Relaxed structures: Ia-3 Sc2O3(100) on Pnma NdBO3(101)

1 cell of Sc2O3(100) on 2 of NdBO3(101), with [010] along [10-1]; the film is strained by +2.4% and +0.4% in the plane and −1.2% along its normal. The learned potential PET-MAD placed the film on the substrate, for up to three pairs of terminations. DFT then relaxed up to 6 Å on each side of the interface, with the rest of the substrate held and the rest of the film rigid, and the same atoms of each slab alone.

The interface (32 B, 32 Nd, 192 O and 64 Sc atoms), relaxed in r2SCAN+rVV10:
320
Lattice="0 9.882 0 -10.0794 0 0 0 0 53.76" pbc="T T F"
O -7.518 9.73 7.065
O -5.092 9.722 7.06
O -2.479 9.73 7.065
O -0.052 9.722 7.06
B -6.303 0.336 7.434
B -1.263 0.336 7.434
Nd -8.824 1.925 7.58
Nd -3.784 1.925 7.58
O -7.648 4.036 7.949
O -2.608 4.036 7.949
O -9.998 4.059 7.917
O -4.958 4.059 7.917
O -6.295 1.481 8.236
O -1.256 1.481 8.236
B -8.822 4.675 8.216
B -3.783 4.675 8.216
Nd -8.822 8.095 8.21
Nd -3.782 8.095 8.21
O -6.3 7.421 8.74
O -1.261 7.421 8.74
O -8.817 5.838 8.968
O -3.777 5.838 8.968
Nd -6.302 5.14 9.663
Nd -1.262 5.14 9.663
B -6.3 8.417 9.675
B -1.26 8.417 9.675
O -8.818 1.739 9.89
O -3.778 1.739 9.89
O -7.477 8.977 10.102
O -5.121 8.975 10.1
O -2.437 8.977 10.102
O -0.081 8.975 10.1
B -8.817 2.937 10.58
B -3.777 2.937 10.58
Nd -6.298 1.344 10.67
Nd -1.258 1.344 10.67
O -9.998 3.482 10.985
O -7.638 3.475 10.998
O -4.959 3.482 10.985
O -2.598 3.475 10.998
O -7.479 6.395 11.796
O -5.123 6.393 11.794
O -2.44 6.395 11.796
O -0.083 6.393 11.794
B -6.301 6.934 12.233
B -1.261 6.934 12.233
Nd -8.819 8.481 12.156
Nd -3.78 8.481 12.156
O -10.003 0.837 12.695
O -7.636 0.837 12.695
O -4.963 0.837 12.695
O -2.596 0.837 12.695
Nd -8.819 4.672 12.985
Nd -3.78 4.672 12.985
O -6.3 8.085 12.999
O -1.26 8.085 12.999
B -8.819 1.421 13.077
B -3.78 1.421 13.077
O -6.3 4.05 13.638
O -1.26 4.05 13.638
O -8.819 2.479 13.942
O -3.78 2.479 13.942
B -6.3 5.109 14.503
B -1.26 5.109 14.503
Nd -6.3 1.858 14.595
Nd -1.26 1.858 14.595
O -8.819 8.326 14.581
O -3.78 8.326 14.581
O -7.483 5.692 14.885
O -5.116 5.692 14.885
O -2.443 5.692 14.885
O -0.076 5.692 14.885
B -8.819 9.496 15.288
B -3.78 9.496 15.288
Nd -6.3 7.92 15.386
Nd -1.26 7.92 15.386
O -10.003 0.17 15.709
O -7.636 0.17 15.709
O -4.963 0.17 15.709
O -2.596 0.17 15.709
O -7.483 3.077 16.525
O -5.116 3.077 16.525
O -2.443 3.077 16.525
O -0.076 3.077 16.525
Nd -8.819 5.209 16.849
Nd -3.78 5.209 16.849
B -6.3 3.633 16.946
B -1.26 3.633 16.946
O -10.003 7.437 17.349
O -7.636 7.437 17.349
O -4.963 7.437 17.349
O -2.596 7.437 17.349
Nd -8.819 1.39 17.64
Nd -3.78 1.39 17.64
O -6.3 4.803 17.654
O -1.26 4.803 17.654
B -8.819 8.02 17.731
B -3.78 8.02 17.731
O -6.3 0.768 18.292
O -1.26 0.768 18.292
O -8.819 9.079 18.596
O -3.78 9.079 18.596
B -6.3 1.827 19.157
B -1.26 1.827 19.157
O -8.819 5.044 19.235
O -3.78 5.044 19.235
Nd -6.3 8.457 19.249
Nd -1.26 8.457 19.249
O -7.483 2.41 19.539
O -5.116 2.41 19.539
O -2.443 2.41 19.539
O -0.076 2.41 19.539
B -8.815 6.235 19.939
Nd -6.322 4.615 19.976
Nd -1.223 4.615 20.004
B -3.794 6.19 19.964
O -10.002 6.795 20.332
O -7.625 6.781 20.34
O -4.978 6.725 20.414
O -2.607 6.75 20.39
O -0.117 9.714 21.2
O -7.496 9.755 21.18
O -2.466 9.699 21.26
O -5.156 9.501 21.355
Nd -8.816 1.882 21.549
Nd -3.799 1.845 21.564
B -6.304 0.297 21.746
B -1.279 0.383 21.711
O -4.901 4.099 21.823
O -7.592 3.974 21.941
O -2.565 3.986 21.892
O -9.925 4.329 21.936
B -3.708 4.623 22.25
B -8.671 4.782 22.263
Nd -3.69 7.894 22.289
O -6.156 1.458 22.44
Nd -8.971 8.071 22.421
O -1.261 1.503 22.463
O -8.4 5.904 22.957
O -1.291 7.539 22.965
O -3.704 5.663 23.128
Nd -6.122 4.856 23.679
Nd -1.293 5.09 23.76
O -7.34 8.997 23.787
O -8.644 1.685 24.002
B -1.57 8.403 24.03
O -5.882 7.087 24.186
B -6.263 8.415 24.306
O -2.873 8.505 24.43
B -8.698 2.964 24.46
O -4.835 3.134 24.596
O -9.897 3.551 24.616
O -3.327 1.291 24.736
O -0.548 9.055 24.671
B -3.573 2.662 24.827
O -7.595 3.624 24.953
O -2.478 3.461 25.052
Nd -6.441 1.378 25.166
O -9.994 6.107 25.191
O -5.457 9.099 25.201
Nd -0.956 1.62 25.369
Sc -0.52 7.559 26.328
Sc -3.589 9.613 26.301
Sc -8.886 4.805 26.444
Sc -5.709 7.216 26.393
O -7.383 6.445 27.028
O -7.579 0.97 27.133
O -4.859 1.272 27.06
O -0.049 3.178 27.179
O -4.653 5.842 27.233
O -2.266 8.08 27.151
O -2.191 0.906 27.377
O -9.602 8.735 27.462
O -7.534 3.833 27.72
O -4.885 8.537 27.675
O -9.985 5.963 27.781
Sc -6.17 0.22 28.413
Sc -8.586 2.262 28.37
Sc -3.663 2.078 28.482
Sc -6.157 5.029 28.487
Sc -3.546 7.163 28.531
Sc -0.899 4.388 28.633
Sc -8.601 7.286 28.592
Sc -1.073 9.406 28.601
O -4.989 3.506 29.347
O -10.05 1.018 29.436
O -2.167 5.878 29.427
O -7.166 8.539 29.418
O -2.263 3.173 29.67
O -4.548 0.861 29.768
O -7.284 1.344 29.843
O -9.594 3.679 29.841
O -7.622 5.855 29.802
O -2.61 8.599 29.803
O -4.889 6.204 29.918
O -9.943 8.218 30.002
Sc -3.584 4.715 30.539
Sc -8.599 9.713 30.583
Sc -5.751 2.272 30.92
Sc -0.69 2.258 30.926
Sc -6.434 7.214 30.923
Sc -1.411 7.208 30.947
Sc -8.596 4.756 31.293
Sc -3.58 9.662 31.296
O -2.243 1.318 31.963
O -7.283 3.225 31.963
O -9.938 6.258 31.963
O -4.898 8.166 31.963
O -9.588 0.869 32.071
O -4.548 3.673 32.071
O -2.593 5.81 32.072
O -7.633 8.614 32.071
O -4.978 0.981 32.446
O -10.018 3.561 32.446
O -7.203 5.922 32.446
O -2.163 8.502 32.446
Sc -1.051 0.149 33.351
Sc -8.611 2.271 33.351
Sc -3.571 2.271 33.351
Sc -6.091 4.393 33.351
Sc -1.051 5.09 33.351
Sc -8.611 7.212 33.351
Sc -3.571 7.212 33.351
Sc -6.091 9.334 33.351
O -7.203 0.981 34.256
O -2.163 3.561 34.256
O -4.978 5.922 34.256
O -10.018 8.502 34.256
O -2.593 0.869 34.63
O -7.633 3.673 34.63
O -9.588 5.81 34.63
O -4.548 8.614 34.631
O -9.938 1.317 34.739
O -4.898 3.225 34.739
O -2.243 6.259 34.739
O -7.283 8.166 34.739
Sc -3.571 4.742 35.429
Sc -8.611 9.683 35.429
Sc -6.449 2.271 35.782
Sc -1.409 2.271 35.782
Sc -5.733 7.212 35.782
Sc -0.693 7.212 35.782
Sc -8.611 4.742 36.134
Sc -3.571 9.682 36.134
O -4.898 1.317 36.825
O -9.938 3.225 36.825
O -7.283 6.259 36.825
O -2.243 8.166 36.825
O -7.633 0.869 36.933
O -2.593 3.673 36.933
O -4.548 5.81 36.933
O -9.588 8.614 36.933
O -2.163 0.981 37.307
O -7.203 3.561 37.307
O -10.018 5.922 37.307
O -4.978 8.502 37.307
Sc -6.091 0.149 38.212
Sc -8.611 2.271 38.212
Sc -3.571 2.271 38.212
Sc -1.051 4.393 38.212
Sc -6.091 5.09 38.212
Sc -8.611 7.212 38.212
Sc -3.571 7.212 38.213
Sc -1.051 9.334 38.213
O -10.018 0.981 39.118
O -4.978 3.561 39.118
O -2.163 5.922 39.118
O -7.203 8.502 39.118
O -4.548 0.869 39.492
O -9.588 3.674 39.492
O -7.633 5.81 39.492
O -2.593 8.614 39.492
O -7.283 1.318 39.6
O -2.243 3.225 39.6
O -4.898 6.258 39.6
O -9.938 8.166 39.6
Sc -3.582 4.736 40.272
Sc -8.597 9.702 40.287
Sc -0.688 2.272 40.634
Sc -6.399 7.238 40.624
Sc -1.426 7.234 40.626
Sc -5.739 2.26 40.652
Sc -8.571 4.747 41
Sc -3.628 9.615 40.98
O -2.261 1.264 41.596
O -7.288 3.236 41.696
O -2.588 5.826 41.709
O -4.89 8.125 41.688
O -9.574 0.927 41.842
O -4.541 3.636 41.773
O -9.903 6.263 41.803
O -7.604 8.637 41.751
O -5.023 0.95 42.15
O -7.154 5.947 42.147
O -2.149 8.489 42.117
O -9.976 3.593 42.194
Sc -1.194 5.153 42.908
Sc -8.489 7.359 42.943
Sc -1.135 0.098 42.987
Sc -3.581 2.15 42.99
Sc -8.624 2.364 43.072
Sc -5.971 4.509 43.057
Sc -5.92 9.211 43.25
Sc -3.549 7.277 43.298
O -2.183 3.558 43.744
O -9.91 8.629 43.79
O -4.737 5.735 43.969
O -7.159 0.93 44.196
O -2.436 0.96 44.279
O -4.427 8.698 44.263
O -7.483 3.682 44.358
O -2.057 6.171 44.389
O -7.416 8.155 44.447
O -4.811 3.065 44.469
O -9.744 1.504 44.73
Sc -8.679 9.57 44.893
Sc -3.29 4.708 45.044
Sc -6.404 2.413 45.216
Sc -1.492 2.355 45.235
O -2.483 3.522 46.399

The strained slab of Ia-3 Sc2O3(100) alone (96 O and 64 Sc atoms), relaxed in r2SCAN+rVV10:
160
Lattice="0 9.882 0 -10.0794 0 0 0 0 34.56" pbc="T T F"
O -9.695 5.877 6.658
Sc -5.76 6.975 7.847
Sc -0.602 7.061 7.812
Sc -8.868 4.71 8.018
Sc -3.522 9.679 8.177
O -2.435 7.876 8.339
O -4.774 1.22 8.615
O -7.36 6.342 8.592
O -0.016 3.246 8.674
O -4.688 5.707 8.707
O -7.747 0.695 8.802
O -9.741 8.44 8.792
O -5.023 8.442 8.902
O -7.431 3.67 9.092
O -2.284 0.748 9.266
O -9.992 5.849 9.308
Sc -6.256 0.172 9.826
Sc -8.62 2.127 9.762
Sc -6.2 4.894 10.005
Sc -3.56 7.038 10.001
Sc -3.686 2.033 10.101
Sc -8.602 7.244 10.072
Sc -0.968 9.297 10.07
Sc -0.89 4.255 10.15
O -10.028 0.909 10.937
O -5.014 3.451 10.911
O -2.196 5.808 10.869
O -7.159 8.443 10.918
O -2.268 3.131 11.249
O -2.615 8.471 11.225
O -4.569 0.763 11.31
O -7.639 5.758 11.289
O -7.288 1.279 11.369
O -9.58 3.575 11.352
O -4.888 6.162 11.375
O -9.922 8.131 11.47
Sc -3.599 4.644 12.058
Sc -8.559 9.663 12.078
Sc -5.772 2.165 12.434
Sc -0.676 2.164 12.429
Sc -6.442 7.137 12.413
Sc -1.411 7.124 12.43
Sc -8.596 4.66 12.791
Sc -3.582 9.578 12.774
O -2.241 1.233 13.463
O -7.28 3.14 13.463
O -9.936 6.174 13.463
O -4.896 8.081 13.463
O -9.586 0.784 13.571
O -4.546 3.589 13.571
O -2.591 5.725 13.571
O -7.63 8.53 13.571
O -4.975 0.897 13.945
O -10.015 3.476 13.945
O -7.201 5.838 13.945
O -2.161 8.417 13.945
Sc -1.048 0.065 14.851
Sc -8.608 2.187 14.851
Sc -3.568 2.187 14.851
Sc -6.088 4.308 14.851
Sc -1.048 5.006 14.851
Sc -8.608 7.128 14.851
Sc -3.568 7.128 14.851
Sc -6.088 9.249 14.851
O -7.201 0.897 15.756
O -2.161 3.476 15.756
O -4.975 5.838 15.756
O -10.015 8.417 15.756
O -2.591 0.784 16.13
O -7.63 3.589 16.13
O -9.586 5.725 16.13
O -4.546 8.53 16.13
O -9.936 1.233 16.238
O -4.896 3.14 16.238
O -2.241 6.174 16.238
O -7.28 8.081 16.238
Sc -3.568 4.657 16.929
Sc -8.608 9.598 16.929
Sc -6.446 2.187 17.281
Sc -1.406 2.187 17.281
Sc -5.73 7.128 17.281
Sc -0.69 7.128 17.281
Sc -8.608 4.657 17.634
Sc -3.568 9.598 17.634
O -4.896 1.233 18.324
O -9.935 3.14 18.324
O -7.28 6.174 18.324
O -2.241 8.081 18.324
O -7.63 0.784 18.433
O -2.591 3.589 18.432
O -4.546 5.725 18.432
O -9.586 8.53 18.432
O -2.161 0.897 18.807
O -7.201 3.476 18.807
O -10.015 5.838 18.807
O -4.975 8.418 18.807
Sc -6.088 0.065 19.712
Sc -8.608 2.187 19.712
Sc -3.568 2.187 19.712
Sc -1.048 4.308 19.712
Sc -6.088 5.006 19.712
Sc -8.608 7.128 19.712
Sc -3.568 7.128 19.712
Sc -1.048 9.249 19.712
O -10.015 0.897 20.617
O -4.976 3.476 20.617
O -2.161 5.838 20.617
O -7.201 8.417 20.617
O -4.546 0.784 20.991
O -9.586 3.589 20.992
O -7.63 5.725 20.991
O -2.591 8.53 20.991
O -7.28 1.233 21.1
O -2.241 3.14 21.1
O -4.896 6.174 21.1
O -9.935 8.081 21.1
Sc -3.579 4.651 21.772
Sc -8.594 9.618 21.787
Sc -0.686 2.187 22.134
Sc -1.424 7.149 22.125
Sc -6.396 7.153 22.124
Sc -5.737 2.176 22.151
Sc -8.569 4.663 22.5
Sc -3.626 9.531 22.48
O -2.258 1.179 23.096
O -7.286 3.152 23.195
O -2.586 5.741 23.209
O -4.888 8.04 23.188
O -9.572 0.843 23.341
O -4.538 3.552 23.273
O -9.9 6.178 23.303
O -7.601 8.553 23.25
O -5.021 0.865 23.649
O -7.151 5.862 23.646
O -2.146 8.405 23.617
O -9.973 3.509 23.694
Sc -1.192 5.068 24.408
Sc -8.487 7.274 24.442
Sc -1.133 0.013 24.487
Sc -3.579 2.065 24.489
Sc -8.621 2.28 24.572
Sc -5.968 4.424 24.556
Sc -5.918 9.126 24.75
Sc -3.547 7.192 24.798
O -2.18 3.474 25.244
O -9.908 8.544 25.29
O -4.734 5.65 25.468
O -7.156 0.845 25.696
O -2.433 0.875 25.778
O -4.425 8.613 25.762
O -7.481 3.597 25.858
O -2.054 6.087 25.889
O -7.414 8.07 25.947
O -4.808 2.981 25.968
O -9.741 1.42 26.229
Sc -8.676 9.486 26.392
Sc -3.288 4.624 26.544
Sc -6.402 2.329 26.715
Sc -1.489 2.27 26.734
O -2.481 3.438 27.899

The interface (32 B, 32 Nd, 192 O and 64 Sc atoms), relaxed in r2SCAN+rVV10:
320
Lattice="0 9.882 0 -10.0794 0 0 0 0 53.76" pbc="T T F"
O -7.518 9.73 6.831
O -5.092 9.722 6.826
O -2.479 9.73 6.831
O -0.052 9.722 6.826
B -6.303 0.336 7.199
B -1.263 0.336 7.199
Nd -8.824 1.925 7.345
Nd -3.784 1.925 7.345
O -7.648 4.036 7.715
O -2.608 4.036 7.715
O -9.998 4.059 7.683
O -4.958 4.059 7.683
O -6.295 1.481 8.001
O -1.256 1.481 8.001
B -8.822 4.675 7.981
B -3.783 4.675 7.981
Nd -8.822 8.095 7.976
Nd -3.782 8.095 7.976
O -6.3 7.421 8.505
O -1.261 7.421 8.505
O -8.817 5.838 8.734
O -3.777 5.838 8.734
Nd -6.302 5.14 9.428
Nd -1.262 5.14 9.428
B -6.3 8.417 9.441
B -1.26 8.417 9.441
O -8.818 1.739 9.656
O -3.778 1.739 9.656
O -7.477 8.977 9.867
O -5.121 8.975 9.866
O -2.437 8.977 9.867
O -0.081 8.975 9.866
B -8.817 2.937 10.346
B -3.777 2.937 10.346
Nd -6.298 1.344 10.435
Nd -1.258 1.344 10.435
O -9.998 3.482 10.75
O -7.638 3.475 10.764
O -4.959 3.482 10.75
O -2.598 3.475 10.764
O -7.479 6.395 11.562
O -5.123 6.393 11.56
O -2.44 6.395 11.562
O -0.083 6.393 11.56
Nd -8.819 8.481 11.922
Nd -3.78 8.481 11.922
B -6.301 6.934 11.999
B -1.261 6.934 11.999
O -10.003 0.837 12.461
O -7.636 0.837 12.461
O -4.963 0.837 12.461
O -2.596 0.837 12.461
B -8.819 1.421 12.843
B -3.78 1.421 12.843
Nd -8.819 4.672 12.751
Nd -3.78 4.672 12.751
O -6.3 8.085 12.765
O -1.26 8.085 12.765
O -6.3 4.05 13.403
O -1.26 4.05 13.403
O -8.819 2.479 13.707
O -3.78 2.479 13.707
B -6.3 5.109 14.268
B -1.26 5.109 14.268
O -8.819 8.326 14.346
O -3.78 8.326 14.346
Nd -6.3 1.858 14.36
Nd -1.26 1.858 14.36
O -7.483 5.692 14.65
O -5.116 5.692 14.65
O -2.443 5.692 14.65
O -0.076 5.692 14.65
B -8.819 9.496 15.053
B -3.78 9.496 15.053
Nd -6.3 7.92 15.151
Nd -1.26 7.92 15.151
O -10.003 0.17 15.475
O -7.636 0.17 15.475
O -4.963 0.17 15.475
O -2.596 0.17 15.475
O -7.483 3.077 16.291
O -5.116 3.077 16.291
O -2.443 3.077 16.291
O -0.076 3.077 16.291
Nd -8.819 5.209 16.614
Nd -3.78 5.209 16.614
B -6.3 3.633 16.712
B -1.26 3.633 16.712
O -10.003 7.437 17.115
O -7.636 7.437 17.115
O -4.963 7.437 17.115
O -2.596 7.437 17.115
Nd -8.819 1.39 17.405
Nd -3.78 1.39 17.405
O -6.3 4.803 17.419
O -1.26 4.803 17.419
B -8.819 8.02 17.497
B -3.78 8.02 17.497
O -6.3 0.768 18.058
O -1.26 0.768 18.058
O -8.819 9.079 18.362
O -3.78 9.079 18.362
B -6.3 1.827 18.923
B -1.26 1.827 18.923
O -8.819 5.044 19
O -3.78 5.044 19
Nd -6.3 8.457 19.014
Nd -1.26 8.457 19.014
O -7.483 2.41 19.304
O -5.116 2.41 19.304
O -2.443 2.41 19.304
O -0.076 2.41 19.304
B -8.83 6.222 19.705
B -3.799 6.211 19.709
Nd -6.315 4.664 19.803
Nd -1.273 4.658 19.796
O -10.022 6.769 20.091
O -7.649 6.777 20.133
O -4.986 6.762 20.107
O -2.624 6.766 20.148
O -2.448 9.695 20.888
O -7.44 9.766 20.921
O -5.08 9.661 20.995
O -0.085 9.725 21.001
Nd -8.811 1.924 21.237
Nd -3.787 1.948 21.238
B -6.251 0.337 21.425
B -1.3 0.333 21.415
O -9.991 4.124 21.73
O -4.984 4.158 21.709
O -7.63 4.109 21.752
O -2.643 4.053 21.758
B -8.805 4.719 22.103
Nd -3.757 7.937 22.098
Nd -8.796 8.032 22.139
O -1.373 1.433 22.24
O -6.16 1.471 22.211
B -3.809 4.688 22.152
O -1.307 7.294 22.623
O -6.107 7.496 22.795
O -8.796 5.803 22.92
O -3.772 5.746 23.011
Nd -1.26 5.142 23.549
B -1.299 8.303 23.546
O -8.795 1.618 23.648
Nd -6.367 5.193 23.707
B -6.337 8.491 23.717
O -7.507 9.193 23.736
O -2.459 8.955 23.876
O -0.095 8.811 23.965
B -8.95 2.834 24.31
Nd -1.034 0.924 24.501
Nd -6.549 1.412 24.496
O -5.011 3.346 24.517
O -0.179 3.134 24.576
O -5.395 8.966 24.618
O -7.835 3.505 24.654
B -3.713 3.02 24.811
O -3.453 1.617 24.853
O -2.685 3.887 25.028
O -7.16 6.635 25.328
O -0.378 5.505 25.569
Sc -6.479 8.264 26.355
Sc -0.95 3.748 26.451
Sc -8.718 5.969 26.541
Sc -3.683 0.881 26.76
O -9.871 2.163 27.218
O -7.53 9.777 27.167
O -4.91 9.134 27.348
O -2.402 2.546 27.357
O -7.38 4.499 27.393
O -9.982 7.44 27.419
O -4.973 1.983 27.779
O -2.331 9.758 27.8
O -7.333 7.165 27.907
O -10.016 4.742 27.977
Sc -8.641 3.354 28.493
Sc -8.734 8.508 28.531
Sc -6.228 0.601 28.611
Sc -1.086 1.347 28.586
Sc -0.859 6.317 28.747
Sc -3.664 3.233 28.782
Sc -6.453 5.579 28.762
Sc -3.65 8.55 28.823
O -2.307 4.72 29.499
O -5.016 7.099 29.548
O -7.274 2.129 29.552
O -0.029 9.714 29.566
O -5.035 4.401 29.873
O -2.278 7.41 29.91
O -2.672 2.016 29.987
O -10.018 2.476 30.017
O -7.786 4.792 30.013
O -9.589 7.064 30.011
O -7.369 9.371 30.023
O -4.641 9.814 29.982
Sc -8.701 0.989 30.716
Sc -3.658 5.899 30.652
Sc -6.563 3.417 31.063
Sc -1.464 3.454 31.055
Sc -5.844 8.382 31.076
Sc -0.743 8.427 31.075
Sc -3.653 0.979 31.491
Sc -8.695 5.917 31.475
O -4.982 2.495 32.117
O -10.022 4.402 32.117
O -7.366 7.436 32.117
O -2.327 9.343 32.117
O -7.717 2.046 32.225
O -2.677 4.851 32.225
O -4.632 6.987 32.225
O -9.672 9.792 32.225
O -2.247 2.159 32.599
O -7.287 4.738 32.599
O -0.022 7.1 32.599
O -5.062 9.679 32.599
Sc -1.135 0.629 33.504
Sc -6.174 1.327 33.505
Sc -8.694 3.449 33.504
Sc -3.654 3.448 33.505
Sc -1.135 5.57 33.505
Sc -6.174 6.268 33.505
Sc -8.694 8.389 33.505
Sc -3.654 8.389 33.505
O -0.022 2.159 34.41
O -5.061 4.738 34.41
O -2.247 7.1 34.41
O -7.287 9.679 34.41
O -4.632 2.046 34.784
O -9.672 4.851 34.784
O -7.716 6.987 34.784
O -2.677 9.792 34.784
O -7.367 2.495 34.892
O -2.327 4.402 34.892
O -4.982 7.436 34.892
O -10.022 9.343 34.892
Sc -8.694 0.978 35.583
Sc -3.654 5.919 35.583
Sc -5.816 3.449 35.935
Sc -0.777 3.449 35.935
Sc -6.532 8.39 35.935
Sc -1.492 8.39 35.935
Sc -3.654 0.978 36.288
Sc -8.694 5.919 36.288
O -2.327 2.495 36.978
O -7.367 4.402 36.978
O -10.022 7.436 36.978
O -4.982 9.343 36.978
O -9.672 2.046 37.086
O -4.632 4.851 37.086
O -2.677 6.987 37.086
O -7.716 9.792 37.087
O -5.061 2.159 37.461
O -0.022 4.738 37.461
O -7.287 7.1 37.461
O -2.247 9.679 37.461
Sc -6.174 0.629 38.366
Sc -1.134 1.327 38.366
Sc -8.694 3.449 38.366
Sc -3.655 3.449 38.366
Sc -6.174 5.57 38.366
Sc -1.135 6.268 38.366
Sc -8.694 8.389 38.366
Sc -3.655 8.389 38.366
O -7.287 2.159 39.271
O -2.247 4.738 39.271
O -5.062 7.1 39.271
O -0.022 9.679 39.271
O -2.677 2.046 39.645
O -7.716 4.851 39.645
O -9.672 6.987 39.645
O -4.632 9.792 39.645
O -10.021 2.495 39.754
O -4.982 4.402 39.754
O -2.327 7.436 39.754
O -7.367 9.343 39.754
Sc -8.694 0.979 40.417
Sc -3.656 5.919 40.388
Sc -1.503 3.429 40.79
Sc -6.499 3.456 40.796
Sc -5.806 8.412 40.791
Sc -0.809 8.382 40.796
Sc -3.655 0.978 41.12
Sc -8.695 5.918 41.22
O -4.965 2.458 41.787
O -2.728 4.799 41.85
O -2.341 9.382 41.787
O -7.686 2.054 41.931
O -4.578 7.042 41.85
O -9.701 9.785 41.931
O -10.041 4.402 42.019
O -7.346 7.436 42.019
O -2.216 2.15 42.285
O -7.327 4.743 42.34
O -10.059 7.097 42.341
O -5.092 9.69 42.284
Sc -8.641 3.311 43.125
Sc -1.405 5.577 43.124
Sc -5.902 6.261 43.123
Sc -8.743 8.528 43.123
Sc -1.25 0.636 43.215
Sc -6.058 1.321 43.218
Sc -3.559 3.39 43.322
Sc -3.749 8.448 43.322
O -5.031 4.678 43.918
O -2.282 7.159 43.919
O -9.938 1.966 43.963
O -7.448 9.873 43.962
O -4.715 2.096 44.488
O -2.324 4.502 44.493
O -4.988 7.34 44.495
O -2.59 9.741 44.487
O -7.51 2.691 44.802
O -9.874 9.152 44.803
Sc -8.694 0.979 45.049
Sc -5.687 3.549 45.437
Sc -1.618 8.287 45.433
Sc -3.656 5.924 45.511
O -4.82 4.741 46.59
O -2.493 7.105 46.592

The strained slab of Ia-3 Sc2O3(100) alone (96 O and 64 Sc atoms), relaxed in r2SCAN+rVV10:
160
Lattice="0 9.882 0 -10.0794 0 0 0 0 34.56" pbc="T T F"
O -9.833 4.759 6.615
O -7.547 7.145 6.616
Sc -8.69 5.952 7.693
Sc -0.633 3.566 7.762
Sc -6.666 8.336 7.764
Sc -3.65 1.009 8.144
O -2.452 2.714 8.433
O -4.845 9.185 8.43
O -9.739 2.129 8.728
O -7.354 4.531 8.717
O -10.027 7.373 8.717
O -7.639 9.773 8.728
O -2.414 0.031 9.252
O -4.887 1.989 9.25
O -10.075 4.706 9.291
O -7.306 7.196 9.292
Sc -8.6 3.427 9.889
Sc -8.781 8.476 9.889
Sc -6.282 0.662 9.992
Sc -1.02 1.36 9.991
Sc -3.599 3.333 10.084
Sc -6.44 5.608 10.085
Sc -0.861 6.294 10.085
Sc -3.702 8.569 10.084
O -7.254 2.178 10.927
O -2.284 4.772 10.874
O -5.017 7.13 10.874
O -0.047 9.725 10.927
O -5.001 4.434 11.198
O -2.3 7.468 11.199
O -2.647 2.084 11.29
O -4.654 9.818 11.29
O -10.006 2.498 11.425
O -7.768 4.835 11.36
O -9.613 7.067 11.359
O -7.375 9.405 11.426
Sc -3.651 5.951 11.99
Sc -8.691 1.01 12.086
Sc -6.537 3.458 12.416
Sc -1.459 3.489 12.414
Sc -5.842 8.413 12.414
Sc -0.764 8.444 12.416
Sc -3.651 1.01 12.796
Sc -8.69 5.951 12.824
O -4.978 2.527 13.461
O -10.018 4.434 13.461
O -7.363 7.468 13.461
O -2.323 9.375 13.461
O -7.713 2.078 13.569
O -2.673 4.883 13.569
O -4.628 7.019 13.569
O -9.668 9.824 13.569
O -2.243 2.191 13.943
O -7.283 4.77 13.943
O -0.018 7.132 13.944
O -5.058 9.711 13.944
Sc -1.131 0.661 14.849
Sc -6.171 1.359 14.849
Sc -8.691 3.481 14.849
Sc -3.651 3.48 14.849
Sc -1.131 5.602 14.849
Sc -6.17 6.3 14.849
Sc -8.691 8.421 14.849
Sc -3.651 8.421 14.849
O -0.018 2.191 15.754
O -5.058 4.77 15.754
O -2.243 7.132 15.754
O -7.283 9.711 15.754
O -4.629 2.078 16.128
O -9.668 4.883 16.128
O -7.713 7.019 16.128
O -2.673 9.824 16.128
O -7.363 2.527 16.237
O -2.323 4.434 16.236
O -4.978 7.468 16.237
O -10.018 9.375 16.237
Sc -8.691 1.01 16.927
Sc -3.651 5.951 16.927
Sc -5.813 3.481 17.28
Sc -0.773 3.481 17.28
Sc -6.529 8.422 17.28
Sc -1.489 8.422 17.28
Sc -3.651 1.01 17.632
Sc -8.691 5.951 17.632
O -2.323 2.527 18.323
O -7.363 4.434 18.323
O -10.018 7.468 18.323
O -4.978 9.375 18.322
O -9.668 2.078 18.431
O -4.629 4.883 18.431
O -2.673 7.019 18.431
O -7.713 9.824 18.431
O -5.058 2.191 18.805
O -0.018 4.77 18.805
O -7.283 7.132 18.805
O -2.243 9.711 18.805
Sc -6.171 0.661 19.71
Sc -1.131 1.359 19.71
Sc -8.691 3.481 19.71
Sc -3.651 3.481 19.71
Sc -6.171 5.602 19.71
Sc -1.131 6.3 19.71
Sc -8.691 8.421 19.71
Sc -3.651 8.421 19.71
O -7.283 2.191 20.616
O -2.244 4.77 20.616
O -5.058 7.132 20.615
O -0.018 9.711 20.615
O -2.673 2.078 20.99
O -7.713 4.883 20.99
O -9.668 7.019 20.99
O -4.628 9.824 20.99
O -10.018 2.527 21.098
O -4.978 4.434 21.098
O -2.323 7.468 21.098
O -7.363 9.375 21.098
Sc -3.652 5.951 21.733
Sc -8.691 1.01 21.761
Sc -6.495 3.488 22.14
Sc -1.499 3.461 22.134
Sc -5.802 8.444 22.135
Sc -0.805 8.414 22.14
Sc -3.651 1.01 22.464
Sc -8.691 5.95 22.564
O -4.962 2.49 23.131
O -2.337 9.414 23.132
O -2.724 4.831 23.194
O -4.575 7.074 23.195
O -7.682 2.086 23.275
O -9.698 9.817 23.275
O -10.037 4.434 23.364
O -7.342 7.468 23.363
O -2.212 2.182 23.629
O -5.088 9.722 23.628
O -7.323 4.775 23.684
O -10.056 7.129 23.685
Sc -8.637 3.343 24.47
Sc -1.402 5.609 24.469
Sc -5.898 6.293 24.467
Sc -8.739 8.56 24.468
Sc -1.246 0.668 24.56
Sc -6.054 1.353 24.562
Sc -3.556 3.422 24.667
Sc -3.746 8.48 24.666
O -7.444 0.023 25.306
O -9.934 1.998 25.307
O -5.027 4.71 25.262
O -2.278 7.191 25.263
O -4.712 2.128 25.833
O -2.32 4.534 25.838
O -4.984 7.372 25.839
O -2.587 9.773 25.831
O -7.506 2.722 26.146
O -9.87 9.184 26.147
Sc -8.69 1.011 26.394
Sc -5.684 3.581 26.782
Sc -1.614 8.319 26.777
Sc -3.652 5.956 26.855
O -4.816 4.773 27.934
O -2.489 7.137 27.936
